Relaxed point defects in Li2CdSiSe4 (Pna21)

Each is one defect in a periodic cell, named by the atoms that it adds and removes. Nearby atoms may have rearranged, and its site needn't be the most stable one. Unless it was free, the lattice is the bulk crystal's, which may come from another functional.

Ag in place of one Cd atom (AgCd7Li16Se32Si8, charge -1), relaxed in r2SCAN:
64
Lattice="0 8.2846 -6.6814 0 8.2846 6.6814 14.0885 0 0" pbc="T T T"
Se 12.808 10.286 -4.405
Se 5.818 10.405 -4.407
Se 13.215 6.315 -4.162
Se 2.26 8.108 -4.166
Se 6.165 6.115 -4.145
Se 9.357 8.13 -3.985
Li 1.068 10.372 -3.431
Li 8.121 10.387 -3.385
Li 4.762 4.152 -3.295
Cd 11.87 4.227 -3.287
Si 1.263 6.223 -3.329
Si 8.29 6.224 -3.33
Cd 4.779 8.232 -3.33
Li 11.833 8.254 -3.308
Se 8.289 6.148 -1.051
Se 1.318 6.267 -1.091
Se 8.294 14.424 -1.055
Se 1.267 14.608 -1.036
Se 0.855 2.031 -0.825
Se 7.94 2.142 -0.818
Se 4.758 3.897 -0.786
Se 11.837 8.477 -0.767
Se 0.871 10.28 -0.828
Se 7.926 10.429 -0.81
Se 4.783 12.203 -0.804
Se 4.738 8.414 -0.664
Se 11.78 12.284 -0.661
Se 11.762 3.998 -0.645
Li 5.938 6.105 -0.068
Li 13.124 6.19 -0.05
Li 2.265 0.113 -0.026
Cd 9.29 0.052 0.035
Si 5.798 2.063 -0.015
Si 12.858 2.083 -0.014
Li 9.302 4.105 0.01
Li 2.247 8.3 -0.002
Cd 9.297 8.333 0.036
Si 5.79 10.323 -0.002
Si 12.844 10.377 0.005
Cd 2.229 12.394 0.01
Li 9.312 12.394 0.013
Li 5.969 14.446 -0.04
Li 13.034 14.55 -0.044
Ag 2.234 4.08 0.103
Se 12.83 10.31 2.284
Se 5.784 10.409 2.276
Se 6.173 6.12 2.523
Se 13.229 6.321 2.536
Se 9.325 4.351 2.556
Se 2.259 8.099 2.556
Se 2.311 12.593 2.65
Se 9.32 12.634 2.555
Se 2.315 4.307 2.723
Se 9.352 8.138 2.694
Li 4.761 4.15 3.325
Si 8.292 6.224 3.347
Li 1.07 10.356 3.324
Li 8.103 10.394 3.299
Cd 11.884 4.216 3.357
Si 1.277 6.191 3.365
Cd 4.787 8.214 3.375
Li 11.835 8.263 3.359
Se 11.808 8.483 5.89
Se 4.76 8.407 6.027

Ag in place of one Cd atom (AgCd7Li16Se32Si8, charge +1), loosely relaxed in r2SCAN:
64
Lattice="0 8.2846 -6.6814 0 8.2846 6.6814 14.0885 0 0" pbc="T T T"
Li 2.591 7.983 -6.224
Se 12.824 10.407 -4.502
Se 5.733 10.387 -4.415
Se 6.169 6.118 -4.226
Se 13.144 6.236 -4.219
Se 9.388 8.128 -4.047
Se 2.195 7.876 -3.67
Cd 11.694 4.197 -3.365
Si 1.139 5.873 -3.437
Si 8.29 6.228 -3.402
Li 11.856 8.306 -3.396
Li 0.984 10.353 -3.358
Li 8.081 10.361 -3.434
Li 4.813 12.452 -3.309
Cd 4.899 8.173 -3.25
Se 0.932 5.356 -1.102
Se 8.28 6.189 -1.131
Se 8.435 14.472 -1.082
Se 0.756 2.946 -0.969
Se 4.917 3.879 -0.893
Se 7.918 10.42 -0.861
Se 1.221 14.693 -0.943
Se 7.975 2.102 -0.82
Se 11.841 8.51 -0.843
Se 0.859 10.199 -0.811
Se 4.843 12.206 -0.791
Se 11.452 4.217 -0.692
Se 11.789 12.304 -0.66
Se 4.758 8.386 -0.619
Cd 2.256 12.364 -0.209
Si 12.677 2.452 -0.059
Li 9.305 12.367 -0.065
Li 6.1 14.448 -0.107
Li 12.966 14.587 -0.096
Cd 9.451 0.087 -0.012
Si 5.846 2.006 -0.015
Li 6 6.118 -0.039
Cd 9.297 8.345 -0.021
Si 5.82 10.312 0.014
Si 12.824 10.389 -0.002
Li 9.059 4.148 0.059
Li 12.811 6.287 0.073
Li 2.328 8.351 0.096
Ag 2.908 4.207 0.574
Se 12.81 10.324 2.27
Se 5.797 10.398 2.283
Se 6.194 6.104 2.536
Se 2.34 12.428 2.481
Se 9.222 12.606 2.46
Se 9.308 4.335 2.552
Se 13.218 6.35 2.604
Se 2.278 8.083 2.6
Se 9.356 8.149 2.629
Se 2.282 4.296 2.991
Li 1.072 10.31 3.141
Si 8.329 6.238 3.326
Li 11.786 8.31 3.285
Li 8.108 10.371 3.297
Li 4.79 12.443 3.285
Cd 11.828 4.248 3.391
Cd 4.841 8.202 3.372
Si 1.243 6.248 3.456
Se 12.015 8.736 5.779
Se 4.791 8.37 6.025

Ag in place of one Cd atom (AgCd7Li16Se32Si8, charge +3), loosely relaxed in r2SCAN:
64
Lattice="0 8.2846 -6.6814 0 8.2846 6.6814 14.0885 0 0" pbc="T T T"
Cd 9.262 8.357 -6.552
Li 2.177 8.181 -6.455
Se 12.841 10.386 -4.407
Se 5.817 10.535 -4.409
Se 6.218 6.208 -4.321
Se 13.151 6.286 -4.188
Si 1.229 6.175 -3.997
Se 2.314 8.07 -3.898
Se 9.363 8.227 -3.941
Si 8.308 6.293 -3.376
Li 0.987 10.368 -3.35
Li 8.149 10.533 -3.4
Li 4.899 4.351 -3.307
Cd 5.055 8.273 -3.299
Li 11.832 8.355 -3.333
Cd 11.739 12.498 -3.279
Se 8.215 6.152 -1.106
Se 8.442 14.459 -1.065
Se 4.723 12.211 -0.952
Se 0.73 1.659 -0.91
Se 7.958 2.147 -0.886
Se 7.901 10.435 -0.857
Se 1.347 14.393 -0.94
Se 11.838 8.341 -0.787
Se 0.878 9.961 -0.803
Se 11.826 4.074 -0.717
Se 4.999 4.304 -0.705
Se 4.674 8.479 -0.699
Se 11.817 12.178 -0.661
Ag 2.805 3.052 -0.585
Li 6.126 14.194 -0.176
Li 12.971 14.508 -0.197
Li 9.334 4.161 -0.068
Si 5.776 10.381 -0.077
Cd 2.262 12.025 -0.068
Si 12.765 2.152 0.018
Si 5.924 2.343 0.018
Cd 9.278 8.32 -0.015
Si 12.821 10.244 -0.02
Li 9.345 12.353 -0.033
Li 2.268 7.907 0.129
Li 12.958 6.162 0.243
Li 6.062 6.554 0.156
Se 1.569 5.032 0.346
Se 5.704 10.573 2.189
Se 12.83 10.246 2.255
Se 9.278 4.474 2.465
Se 9.296 12.699 2.485
Se 2.185 4.476 2.569
Se 2.205 8.166 2.645
Se 9.296 8.271 2.647
Se 6.15 6.262 2.667
Se 2.349 12.568 2.668
Se 13.114 6.398 2.76
Li 4.768 4.283 3.206
Li 0.991 10.357 3.231
Li 8.045 10.492 3.193
Cd 4.785 8.384 3.261
Cd 11.766 12.366 3.312
Si 8.334 6.348 3.353
Li 11.681 8.373 3.397
Si 1.154 6.355 3.499
Se 4.307 9.204 5.847
Se 11.783 8.552 5.909

Ag in place of one Cd atom (AgCd7Li16Se32Si8, charge -3), loosely relaxed in r2SCAN:
64
Lattice="0 8.2846 -6.6814 0 8.2846 6.6814 14.0885 0 0" pbc="T T T"
Cd 9.292 8.41 -6.484
Se 12.924 10.287 -4.422
Se 5.609 10.419 -4.405
Se 2.19 8.093 -4.16
Se 6.245 6.144 -4.134
Se 13.103 6.217 -4.109
Se 9.354 8.614 -3.917
Si 8.619 6.244 -3.459
Li 1.14 10.383 -3.461
Li 7.94 10.559 -3.45
Cd 4.777 8.106 -3.357
Li 4.824 4.269 -3.343
Si 1.166 6.217 -3.331
Li 11.759 8.323 -3.348
Cd 11.894 12.436 -3.323
Se 1.242 6.255 -1.084
Se 8.385 6.22 -1
Se 1.233 14.594 -1.036
Se 0.937 10.253 -0.893
Se 7.821 10.39 -0.898
Se 8.377 14.411 -0.939
Se 0.892 2 -0.832
Se 7.887 2.171 -0.766
Se 4.748 3.941 -0.809
Se 11.82 8.503 -0.752
Se 4.761 12.227 -0.787
Se 11.778 3.965 -0.676
Se 4.692 8.398 -0.67
Se 11.876 12.263 -0.674
Li 6.073 6.124 -0.071
Li 13.034 6.211 -0.077
Li 2.267 0.079 0
Si 5.746 2.092 -0.004
Si 12.88 2.079 -0.03
Li 9.291 4.18 0.025
Li 2.236 8.263 -0.007
Si 5.747 10.311 -0.014
Si 12.923 10.342 0.002
Li 9.384 12.215 -0.03
Cd 2.218 12.378 0.013
Li 13 14.571 0.005
Ag 2.234 4.082 0.073
Cd 9.249 8.39 0.141
Li 6.016 14.453 0.064
Se 13.122 10.24 2.257
Se 5.683 10.405 2.269
Se 9.444 11.728 2.317
Se 13.192 6.314 2.542
Se 9.337 4.358 2.602
Se 6.217 6.087 2.585
Se 2.28 8.073 2.554
Se 2.316 12.639 2.648
Se 2.306 4.339 2.701
Se 9.319 8.134 2.799
Li 11.824 8.359 3.327
Cd 11.707 12.273 3.293
Li 4.729 4.201 3.37
Si 1.239 6.2 3.36
Cd 4.815 8.174 3.371
Li 7.971 10.199 3.397
Li 1.255 10.375 3.351
Si 8.337 6.211 3.459
Se 11.806 8.494 5.884
Se 4.745 8.411 6.018

Ag in place of one Cd atom (AgCd7Li16Se32Si8, charge -2, atomic moments summing to 0.6 μB), loosely relaxed in r2SCAN:
64
Lattice="0 8.2846 -6.6814 0 8.2846 6.6814 14.0885 0 0" pbc="T T T"
Se 12.86 10.295 -4.416
Se 5.784 10.413 -4.415
Se 6.076 6.109 -4.18
Se 2.199 8.12 -4.161
Se 13.162 6.285 -4.133
Se 9.376 8.267 -4
Cd 4.756 8.198 -3.375
Li 1.083 10.386 -3.421
Li 8.104 10.398 -3.405
Cd 11.807 4.14 -3.329
Li 4.744 4.185 -3.302
Si 1.216 6.227 -3.329
Si 8.315 6.201 -3.346
Li 11.8 8.289 -3.333
Se 1.29 6.26 -1.086
Se 8.318 6.154 -0.951
Se 8.325 14.433 -1.017
Se 1.249 14.606 -1.037
Se 0.876 2.023 -0.829
Se 7.916 2.162 -0.839
Se 4.749 3.931 -0.782
Se 11.835 8.488 -0.769
Se 0.906 10.276 -0.838
Se 7.914 10.408 -0.831
Se 4.795 12.211 -0.824
Se 11.766 3.978 -0.659
Se 4.727 8.417 -0.691
Se 11.818 12.273 -0.659
Li 13.087 6.197 -0.066
Li 2.259 0.102 -0.01
Si 5.785 2.089 -0.023
Si 12.871 2.079 -0.024
Li 9.295 4.115 0.041
Li 5.989 6.129 -0.042
Li 2.258 8.283 -0.011
Si 5.788 10.318 -0.023
Si 12.878 10.361 0.006
Li 9.338 12.341 -0.002
Cd 2.255 12.401 0.005
Li 5.977 14.46 -0.017
Li 13.018 14.552 -0.019
Cd 9.291 0.103 0.078
Ag 2.228 4.078 0.105
Cd 9.286 8.325 0.096
Se 12.933 10.276 2.28
Se 5.753 10.42 2.259
Se 13.225 6.308 2.531
Se 2.273 8.091 2.549
Se 9.346 12.44 2.481
Se 9.325 4.358 2.582
Se 6.186 6.13 2.551
Se 2.286 12.61 2.646
Se 2.317 4.315 2.724
Se 9.361 8.163 2.753
Li 4.767 4.166 3.317
Li 1.13 10.357 3.332
Li 8.084 10.38 3.274
Cd 11.879 4.192 3.361
Si 1.271 6.197 3.362
Si 8.311 6.238 3.386
Cd 4.805 8.225 3.379
Li 11.849 8.278 3.351
Se 11.821 8.483 5.883
Se 4.746 8.426 6.025

Ag in place of one Cd atom (AgCd7Li16Se32Si8, charge +2, atomic moments summing to 0.7 μB), loosely relaxed in r2SCAN:
64
Lattice="0 8.2846 -6.6814 0 8.2846 6.6814 14.0885 0 0" pbc="T T T"
Se 12.832 10.331 -4.481
Se 5.807 10.407 -4.322
Se 13.082 6.424 -4.246
Se 2.322 8.294 -4.173
Se 6.161 6.098 -4.139
Se 9.298 8.195 -4.02
Si 1.073 6.592 -3.51
Li 1.019 10.407 -3.496
Cd 11.817 4.201 -3.38
Se 2.234 4.622 -3.261
Si 8.298 6.261 -3.348
Li 11.72 8.386 -3.34
Li 8.138 10.447 -3.33
Cd 4.91 8.208 -3.248
Li 4.982 12.481 -3.216
Li 4.918 4.194 -3.103
Se 1.438 5.888 -1.319
Se 8.271 6.155 -1.074
Se 8.363 14.465 -1.065
Se 1.209 14.515 -1.028
Se 0.84 1.914 -0.923
Se 0.828 9.972 -0.931
Cd 2.256 12.111 -0.909
Se 7.812 2.208 -0.84
Se 11.779 8.43 -0.801
Se 7.912 10.462 -0.753
Se 11.826 12.243 -0.754
Se 11.745 3.982 -0.738
Se 4.827 12.266 -0.679
Se 4.603 3.854 -0.605
Se 4.761 8.427 -0.622
Si 12.801 2.076 -0.073
Li 12.927 6.153 -0.11
Si 12.81 10.322 -0.066
Li 12.931 14.542 -0.147
Cd 9.245 0.134 0.009
Li 9.28 4.121 -0.011
Li 5.966 6.179 0.002
Li 9.363 12.418 -0.017
Li 6.06 14.503 -0.007
Si 5.755 1.999 0.093
Li 2.381 8.215 0.079
Cd 9.239 8.33 0.05
Si 5.799 10.337 0.07
Ag 2.167 3.549 0.482
Se 12.898 10.347 2.208
Se 5.693 10.44 2.342
Se 13.285 6.328 2.434
Se 9.326 4.386 2.523
Se 6.215 6.151 2.536
Se 9.3 12.668 2.51
Se 2.339 8.113 2.589
Se 9.361 8.202 2.689
Se 2.443 4.378 2.851
Li 1.083 10.311 3.239
Cd 11.858 4.252 3.274
Si 8.345 6.275 3.341
Li 11.846 8.3 3.263
Li 8.066 10.432 3.254
Si 1.258 6.289 3.37
Cd 4.89 8.206 3.465
Se 11.786 8.492 5.816
Se 4.728 8.369 6.104
Li 2.263 8.299 6.639

Ag in place of one Cd atom (AgCd15Li32Se64Si16, atomic moments summing to 0.7 μB), relaxed in r2SCAN:
128
Lattice="0 -8.2846 -13.3629 0 8.2846 -13.3629 14.0885 -8.2846 0" pbc="T T T"
Se 12.874 -6.238 -24.481
Se 9.329 -3.941 -24.164
Se 6.184 -2.179 -24.196
Se 2.282 -0.178 -24.186
Li 11.843 -8.269 -23.395
Li 8.109 -6.171 -23.427
Li 4.776 -4.119 -23.376
Si 1.256 -2.057 -23.395
Se 8.309 -2.142 -21.1
Se 1.266 -1.984 -21.118
Se 7.918 -6.116 -20.852
Se 0.883 2.009 -20.879
Se 11.824 -8.054 -20.849
Se 4.781 -4.355 -20.841
Se 11.789 -4.264 -20.705
Se 4.735 0.123 -20.672
Li 13.025 -10.304 -20.111
Si 12.846 -6.175 -20.056
Li 5.985 -2.127 -20.067
Cd 9.289 -8.213 -20.01
Si 5.793 -6.233 -20.033
Cd 2.237 -4.193 -20.039
Li 9.322 -4.171 -20.024
Li 2.259 0.045 -20.007
Se 12.83 -6.272 -17.78
Se 5.774 -6.148 -17.757
Se 5.764 2.122 -17.748
Se 13.207 -10.27 -17.541
Se 9.315 -3.946 -17.48
Se 6.156 -2.206 -17.49
Se 9.35 -8.427 -17.353
Se 2.301 -4.009 -17.386
Se 2.254 -0.218 -17.444
Se 2.302 4.295 -17.352
Se 9.327 -0.153 -17.347
Li 1.054 -6.23 -16.854
Cd 11.833 -12.354 -16.685
Si 8.29 -10.34 -16.703
Li 11.824 -8.311 -16.698
Li 8.098 -6.182 -16.745
Cd 11.86 -4.077 -16.681
Si 1.229 -2.121 -16.686
Si 8.282 -2.071 -16.688
Cd 4.806 -0.086 -16.66
Li 1.057 2.04 -16.747
Cd 4.813 -8.345 -16.648
Li 4.741 -4.151 -16.607
Se 8.31 -10.419 -14.427
Se 1.259 -2.104 -14.417
Se 8.285 -2.146 -14.409
Se 1.283 6.308 -14.425
Se 0.832 -6.248 -14.299
Se 11.814 -8.065 -14.155
Se 7.903 -6.12 -14.176
Se 11.823 0.232 -14.164
Se 0.873 1.977 -14.174
Se 7.904 2.155 -14.182
Se 4.768 3.916 -14.153
Se 4.67 -4.439 -14.076
Se 11.743 -12.533 -14.022
Se 4.755 -8.196 -13.989
Se 11.793 -4.267 -14.022
Se 4.725 0.12 -14.002
Si 12.823 -14.432 -13.394
Li 5.991 -10.432 -13.404
Li 13.034 -10.304 -13.412
Li 2.282 -8.179 -13.363
Si 12.836 -6.186 -13.365
Li 9.319 -4.179 -13.35
Li 5.928 -2.179 -13.406
Li 13.042 -2.012 -13.423
Li 2.245 -0.016 -13.351
Si 5.78 2.033 -13.358
Li 9.285 -12.46 -13.341
Cd 9.274 -8.216 -13.332
Si 5.785 -6.262 -13.337
Cd 9.266 0.056 -13.333
Cd 2.229 4.09 -13.336
Ag 2.091 -4.305 -13.203
Se 12.82 -6.269 -11.089
Se 5.811 -6.187 -11.054
Se 5.787 2.134 -11.084
Se 13.222 -1.953 -10.851
Se 13.241 -10.241 -10.834
Se 9.322 -3.932 -10.809
Se 6.185 -2.153 -10.831
Se 2.269 -0.145 -10.793
Se 9.358 -8.434 -10.674
Se 2.402 -3.878 -10.688
Se 9.367 -0.13 -10.679
Se 2.309 4.311 -10.681
Li 1.122 -6.187 -10.111
Li 8.131 -6.181 -10.052
Li 1.053 2.076 -10.076
Cd 11.875 -12.341 -10.002
Si 8.304 -10.345 -10.014
Cd 4.816 -8.37 -9.967
Li 11.823 -8.308 -10.014
Li 4.846 -4.13 -9.991
Cd 11.864 -4.058 -10.005
Si 1.271 -2.035 -9.999
Si 8.31 -2.044 -10.022
Cd 4.809 -0.058 -9.98
Se 8.322 -2.127 -7.745
Se 1.26 -1.972 -7.722
Se 11.808 -8.074 -7.478
Se 7.91 -6.128 -7.478
Se 4.777 -4.354 -7.453
Se 0.859 1.987 -7.507
Se 11.776 -4.271 -7.348
Se 4.744 0.136 -7.324
Li 13.025 -10.299 -6.722
Si 5.785 -6.242 -6.661
Si 12.822 -6.187 -6.692
Li 9.311 -4.171 -6.673
Li 5.996 -2.112 -6.728
Li 2.276 0.057 -6.667
Cd 9.279 -8.231 -6.643
Cd 2.238 -4.174 -6.646
Se 12.796 -6.276 -4.418
Se 13.217 -10.247 -4.15
Se 6.167 -2.162 -4.154
Se 9.295 -3.943 -4.135
Se 2.275 -0.199 -4.135
Li 8.091 -6.18 -3.387
Li 11.8 -8.309 -3.339
Li 4.771 -4.114 -3.326
Si 1.254 -2.072 -3.337
